Relaxed structures from a DFT study of the ligand transfer F* + Si(CH3)3(NMe2) → NMe2* + SiF(CH3)3, which hands NMe2 to a top Hf atom (originally bonded to 5 F and 1 O) on amorphous HfO2 with 6.7 F per nm²

They can include metastable forms and reference structures, such as a clean host or a free molecule. Learned potentials proposed many of the starting structures, and made any amorphous part.

A slab (C5F8H21Hf28NO55Si), relaxed in r2SCAN+rVV10 with the first 49 atoms held:
119
Lattice="11.0452 0 0 -0.3012 10.8186 0 0 0 30" pbc="T T F"
H 3.936 6.808 6
O 4.147 7.473 6.655
H 0.503 1.544 7.021
H 2.618 3.776 7.005
O 1.034 0.885 7.479
O 1.971 3.436 7.627
H 6.892 8.544 7.691
O 1.544 9.102 7.87
O 9.528 8.735 8.066
Hf 3.057 7.979 8.209
H 4.377 10.627 8.22
O 2.018 6.307 8.3
O 4.565 9.685 8.312
O 6.901 8.257 8.61
Hf -0.088 9.996 8.559
O 10.165 4.413 8.75
Hf 2.333 1.742 8.914
O 4.261 1.958 8.916
Hf 1.026 4.792 8.981
H 6.879 6.044 8.958
O 9.872 0.572 9.287
O 6.962 5.309 9.578
O 7.571 2.533 9.751
Hf 8.725 8.243 9.782
O 1.72 0.124 9.932
Hf 5.617 9.168 10.042
O 1.548 3.061 10.13
Hf 8.717 4.309 10.109
O 3.958 7.954 10.117
Hf 5.618 2.347 10.356
O 9.403 6.454 10.389
O 10.53 9.066 10.431
O 5.564 0.263 10.567
Hf 8.797 1.012 10.78
O 7.66 9.826 10.836
O 0.983 5.385 10.872
O 5.046 4.194 10.951
O 6.887 7.56 10.973
O 9.74 2.813 11.216
Hf 6.206 5.764 11.69
O 1.466 8.172 11.661
Hf 0.733 10.249 11.7
Hf -0.152 6.857 11.828
Hf 0.517 3.438 11.92
O 7.726 4.499 11.956
O 4.279 2.079 12.061
O 6.846 1.814 12.203
Hf 3.387 7.977 12.179
O 5.192 9.052 12.168
O 9.948 0.188 12.268
O 0.975 1.5 12.356
O 4.176 6.145 12.36
Hf 5.151 0.318 12.65
O 10.299 5.042 12.613
O 2.77 10.198 12.583
Hf 7.388 8.708 12.745
Hf 4.036 3.966 12.805
O 9.402 8.119 12.823
O 2.05 4.114 13.204
O 6.853 6.838 13.377
O 6.696 10.461 13.515
Hf 7.385 3.175 13.61
O 5.778 4.396 13.633
O 0.411 9.893 13.733
O 0.396 6.858 13.941
Hf 10.737 1.06 14.002
O 2.976 8.098 14.23
O 8.8 1.772 14.338
O -0.041 3.143 14.261
O 4.438 0.138 14.557
O 3.801 2.765 14.551
Hf 10.294 5.134 14.597
O 8.308 4.727 14.744
Hf 10.123 8.598 14.779
Hf 2.221 10.109 14.761
O 7.839 8.661 14.926
O 1.539 1.176 15.034
O 6.409 1.914 15.008
Hf 1.916 3.315 15.143
Hf 7.792 0.221 15.184
Hf 7.442 6.575 15.23
Hf 1.934 6.841 15.398
O 9.513 10.505 15.361
O 3.343 5.217 15.46
O 9.453 6.811 15.621
F 5.456 7.069 15.748
O 0.847 5.026 15.843
Hf 4.623 1.638 15.916
O 0.955 8.609 15.865
F 3.382 0.007 16.663
F 6.509 0.144 16.767
F 2.85 2.597 16.861
F 5.204 3.5 16.872
F 6.748 5.462 16.869
Hf 4.586 5.51 16.974
F 3.121 7.124 17.082
H 6.57 8.307 17.609
H 4.875 8.781 17.731
H 8.613 6.468 18.075
C 5.718 8.367 18.285
F 3.582 4.854 18.464
N 5.365 7.029 18.821
H 6.761 3.987 18.905
C 8.398 6.822 19.082
H 8.537 7.905 19.105
H 5.975 9.063 19.092
H 3.339 7.54 19.19
H 9.167 6.393 19.733
Si 6.741 6.32 19.779
C 4.216 7.228 19.751
C 6.521 4.473 19.852
H 5.501 4.196 20.123
H 3.98 6.297 20.261
H 4.453 8 20.489
H 7.192 4.068 20.614
C 6.692 7.016 21.517
H 6.684 8.108 21.528
H 7.599 6.697 22.039
H 5.837 6.666 22.097

A slab (C5F8H21Hf28NO55Si), relaxed in r2SCAN+rVV10 with the first 49 atoms held:
119
Lattice="11.0452 0 0 -0.3012 10.8186 0 0 0 30" pbc="T T F"
H 3.936 6.808 6
O 4.147 7.473 6.655
H 0.503 1.544 7.021
H 2.618 3.776 7.005
O 1.034 0.885 7.479
O 1.971 3.436 7.627
H 6.892 8.544 7.691
O 1.544 9.102 7.87
O 9.528 8.735 8.066
Hf 3.057 7.979 8.209
H 4.377 10.627 8.22
O 2.018 6.307 8.3
O 4.565 9.685 8.312
O 6.901 8.257 8.61
Hf -0.088 9.996 8.559
O 10.165 4.413 8.75
Hf 2.333 1.742 8.914
O 4.261 1.958 8.916
Hf 1.026 4.792 8.981
H 6.879 6.044 8.958
O 9.872 0.572 9.287
O 6.962 5.309 9.578
O 7.571 2.533 9.751
Hf 8.725 8.243 9.782
O 1.72 0.124 9.932
Hf 5.617 9.168 10.042
O 1.548 3.061 10.13
Hf 8.717 4.309 10.109
O 3.958 7.954 10.117
Hf 5.618 2.347 10.356
O 9.403 6.454 10.389
O 10.53 9.066 10.431
O 5.564 0.263 10.567
Hf 8.797 1.012 10.78
O 7.66 9.826 10.836
O 0.983 5.385 10.872
O 5.046 4.194 10.951
O 6.887 7.56 10.973
O 9.74 2.813 11.216
Hf 6.206 5.764 11.69
O 1.466 8.172 11.661
Hf 0.733 10.249 11.7
Hf -0.152 6.857 11.828
Hf 0.517 3.438 11.92
O 7.726 4.499 11.956
O 4.279 2.079 12.061
O 6.846 1.814 12.203
Hf 3.387 7.977 12.179
O 5.192 9.052 12.168
O 9.947 0.186 12.269
O 0.975 1.5 12.356
O 4.176 6.144 12.357
Hf 5.151 0.317 12.649
O 10.302 5.042 12.61
O 2.769 10.197 12.582
Hf 7.388 8.709 12.745
Hf 4.035 3.966 12.806
O 9.403 8.117 12.82
O 2.05 4.113 13.202
O 6.85 6.84 13.382
O 6.692 10.463 13.514
Hf 7.385 3.174 13.613
O 5.777 4.391 13.635
O 0.411 9.893 13.731
O 0.394 6.86 13.941
Hf 10.735 1.06 14.001
O 2.979 8.098 14.231
O 8.799 1.771 14.338
O -0.043 3.144 14.261
O 4.436 0.141 14.556
O 3.799 2.764 14.555
Hf 10.298 5.137 14.594
O 8.318 4.733 14.724
Hf 10.124 8.599 14.775
Hf 2.222 10.11 14.759
O 7.848 8.669 14.913
O 1.539 1.175 15.028
O 6.413 1.917 15.034
Hf 1.912 3.313 15.141
Hf 7.795 0.213 15.185
Hf 7.45 6.576 15.233
Hf 1.934 6.844 15.4
O 9.519 10.506 15.363
O 3.353 5.217 15.454
O 9.454 6.814 15.63
O 0.853 5.028 15.842
F 5.466 7.1 15.773
Hf 4.617 1.64 15.92
O 0.957 8.61 15.863
F 3.38 0.011 16.663
F 6.517 0.092 16.761
F 6.723 5.355 16.769
F 2.819 2.604 16.866
F 5.147 3.48 16.919
Hf 4.602 5.526 16.953
F 3.109 7.106 17.086
H 6.754 8.211 17.318
H 4.578 8.843 18.059
H 7.677 6.951 18.212
C 6.893 7.707 18.28
F 3.666 4.983 18.533
N 5.61 7.111 18.72
C 4.686 8.25 18.968
H 7.232 8.478 18.978
H 7.416 4.546 19.174
H 3.706 7.884 19.259
H 5.804 3.851 19.388
C 6.555 4.498 19.844
H 5.08 8.903 19.757
Si 5.885 6.183 20.264
H 3.484 5.705 20.701
H 6.889 4.02 20.769
H 8.166 7.068 20.842
C 4.322 6.107 21.267
C 7.166 7.099 21.278
H 6.9 8.145 21.443
H 4.049 7.089 21.66
H 4.498 5.453 22.125
H 7.226 6.626 22.263

A slab (C5F8H21Hf28NO55Si), relaxed in r2SCAN+rVV10 with the first 49 atoms held:
119
Lattice="11.0452 0 0 -0.3012 10.8186 0 0 0 30" pbc="T T F"
H 3.936 6.808 6
O 4.147 7.473 6.655
H 0.503 1.544 7.021
H 2.618 3.776 7.005
O 1.034 0.885 7.479
O 1.971 3.436 7.627
H 6.892 8.544 7.691
O 1.544 9.102 7.87
O 9.528 8.735 8.066
Hf 3.057 7.979 8.209
H 4.377 10.627 8.22
O 2.018 6.307 8.3
O 4.565 9.685 8.312
O 6.901 8.257 8.61
Hf -0.088 9.996 8.559
O 10.165 4.413 8.75
Hf 2.333 1.742 8.914
O 4.261 1.958 8.916
Hf 1.026 4.792 8.981
H 6.879 6.044 8.958
O 9.872 0.572 9.287
O 6.962 5.309 9.578
O 7.571 2.533 9.751
Hf 8.725 8.243 9.782
O 1.72 0.124 9.932
Hf 5.617 9.168 10.042
O 1.548 3.061 10.13
Hf 8.717 4.309 10.109
O 3.958 7.954 10.117
Hf 5.618 2.347 10.356
O 9.403 6.454 10.389
O 10.53 9.066 10.431
O 5.564 0.263 10.567
Hf 8.797 1.012 10.78
O 7.66 9.826 10.836
O 0.983 5.385 10.872
O 5.046 4.194 10.951
O 6.887 7.56 10.973
O 9.74 2.813 11.216
Hf 6.206 5.764 11.69
O 1.466 8.172 11.661
Hf 0.733 10.249 11.7
Hf -0.152 6.857 11.828
Hf 0.517 3.438 11.92
O 7.726 4.499 11.956
O 4.279 2.079 12.061
O 6.846 1.814 12.203
Hf 3.387 7.977 12.179
O 5.192 9.052 12.168
O 9.947 0.186 12.269
O 0.976 1.5 12.356
O 4.176 6.144 12.358
Hf 5.149 0.317 12.649
O 10.302 5.042 12.611
O 2.769 10.197 12.583
Hf 7.388 8.709 12.745
Hf 4.035 3.966 12.805
O 9.403 8.117 12.82
O 2.05 4.113 13.202
O 6.851 6.839 13.382
O 6.692 10.463 13.515
Hf 7.385 3.174 13.613
O 5.777 4.392 13.634
O 0.411 9.894 13.731
O 0.394 6.86 13.941
Hf 10.735 1.06 14.001
O 2.979 8.098 14.231
O 8.799 1.772 14.337
O -0.043 3.144 14.261
O 4.436 0.142 14.555
O 3.799 2.765 14.554
Hf 10.298 5.137 14.595
O 8.317 4.732 14.726
Hf 10.123 8.599 14.775
Hf 2.221 10.11 14.759
O 7.849 8.668 14.913
O 1.539 1.176 15.028
O 6.414 1.916 15.033
Hf 1.912 3.313 15.141
Hf 7.795 0.215 15.185
Hf 7.45 6.576 15.233
Hf 1.934 6.844 15.399
O 9.518 10.507 15.363
O 3.353 5.218 15.454
O 9.455 6.813 15.63
O 0.853 5.027 15.842
F 5.465 7.099 15.77
Hf 4.617 1.641 15.919
O 0.958 8.611 15.863
F 3.38 0.012 16.663
F 6.517 0.091 16.761
F 6.725 5.362 16.775
F 2.82 2.606 16.866
F 5.148 3.483 16.916
Hf 4.602 5.528 16.953
F 3.108 7.107 17.085
H 6.707 8.25 17.322
H 4.543 8.841 18.099
H 7.663 6.994 18.188
C 6.868 7.736 18.276
F 3.669 4.982 18.535
N 5.601 7.112 18.724
C 4.659 8.232 18.996
H 7.204 8.503 18.981
H 7.448 4.56 19.144
H 3.685 7.845 19.278
H 5.846 3.847 19.367
C 6.592 4.5 19.819
H 5.043 8.874 19.799
Si 5.905 6.174 20.256
H 6.936 4.022 20.741
H 3.516 5.656 20.718
H 8.179 7.089 20.818
C 4.355 6.067 21.277
C 7.184 7.1 21.265
H 6.904 8.141 21.443
H 4.072 7.041 21.682
H 4.553 5.408 22.127
H 7.261 6.618 22.244

A slab (C2F7H12Hf28NO55), relaxed in r2SCAN+rVV10 with the first 49 atoms held:
105
Lattice="11.0452 0 0 -0.3012 10.8186 0 0 0 30" pbc="T T F"
H 3.936 6.808 6
O 4.147 7.473 6.655
H 0.503 1.544 7.021
H 2.618 3.776 7.005
O 1.034 0.885 7.479
O 1.971 3.436 7.627
H 6.892 8.544 7.691
O 1.544 9.102 7.87
O 9.528 8.735 8.066
Hf 3.057 7.979 8.209
H 4.377 10.627 8.22
O 2.018 6.307 8.3
O 4.565 9.685 8.312
O 6.901 8.257 8.61
Hf -0.088 9.996 8.559
O 10.165 4.413 8.75
Hf 2.333 1.742 8.914
O 4.261 1.958 8.916
Hf 1.026 4.792 8.981
H 6.879 6.044 8.958
O 9.872 0.572 9.287
O 6.962 5.309 9.578
O 7.571 2.533 9.751
Hf 8.725 8.243 9.782
O 1.72 0.124 9.932
Hf 5.617 9.168 10.042
O 1.548 3.061 10.13
Hf 8.717 4.309 10.109
O 3.958 7.954 10.117
Hf 5.618 2.347 10.356
O 9.403 6.454 10.389
O 10.53 9.066 10.431
O 5.564 0.263 10.567
Hf 8.797 1.012 10.78
O 7.66 9.826 10.836
O 0.983 5.385 10.872
O 5.046 4.194 10.951
O 6.887 7.56 10.973
O 9.74 2.813 11.216
Hf 6.206 5.764 11.69
O 1.466 8.172 11.661
Hf 0.733 10.249 11.7
Hf -0.152 6.857 11.828
Hf 0.517 3.438 11.92
O 7.726 4.499 11.956
O 4.279 2.079 12.061
O 6.846 1.814 12.203
Hf 3.387 7.977 12.179
O 5.192 9.052 12.168
O 9.942 0.187 12.272
O 0.974 1.497 12.355
O 4.18 6.144 12.36
O 10.298 5.04 12.61
O 2.766 10.194 12.583
Hf 5.16 0.322 12.651
Hf 7.39 8.705 12.744
Hf 4.037 3.962 12.815
O 9.404 8.116 12.823
O 2.05 4.097 13.191
O 6.849 6.84 13.393
O 6.704 10.459 13.513
Hf 7.389 3.178 13.609
O 5.776 4.395 13.657
O 0.41 9.893 13.732
O 0.4 6.851 13.934
Hf 10.736 1.062 14.003
O 2.979 8.087 14.229
O 8.799 1.778 14.346
O -0.042 3.143 14.256
O 3.796 2.729 14.543
O 4.444 0.104 14.553
Hf 10.298 5.131 14.597
O 8.313 4.736 14.745
Hf 10.127 8.61 14.776
Hf 2.221 10.101 14.759
O 7.86 8.671 14.922
O 1.536 1.175 15.033
O 6.401 1.9 14.973
Hf 1.919 3.308 15.133
Hf 7.788 0.224 15.185
Hf 7.483 6.6 15.246
O 3.308 5.168 15.389
Hf 1.925 6.837 15.392
O 9.516 10.513 15.363
O 9.478 6.82 15.626
F 5.521 7.148 15.843
Hf 4.629 1.6 15.907
O 0.842 5.021 15.853
O 0.961 8.605 15.862
F 3.357 0.016 16.649
F 6.453 0.172 16.738
F 5.228 3.473 16.819
Hf 4.656 5.467 16.812
F 2.866 2.635 16.874
F 6.8 5.493 16.891
F 3.173 7.057 17.033
N 4.247 5.346 18.778
H 6.096 4.332 19.004
H 2.388 6.3 19.003
C 5.191 4.565 19.569
C 3.095 5.709 19.579
H 4.747 3.615 19.898
H 2.58 4.813 19.952
H 5.494 5.123 20.464
H 3.4 6.3 20.453
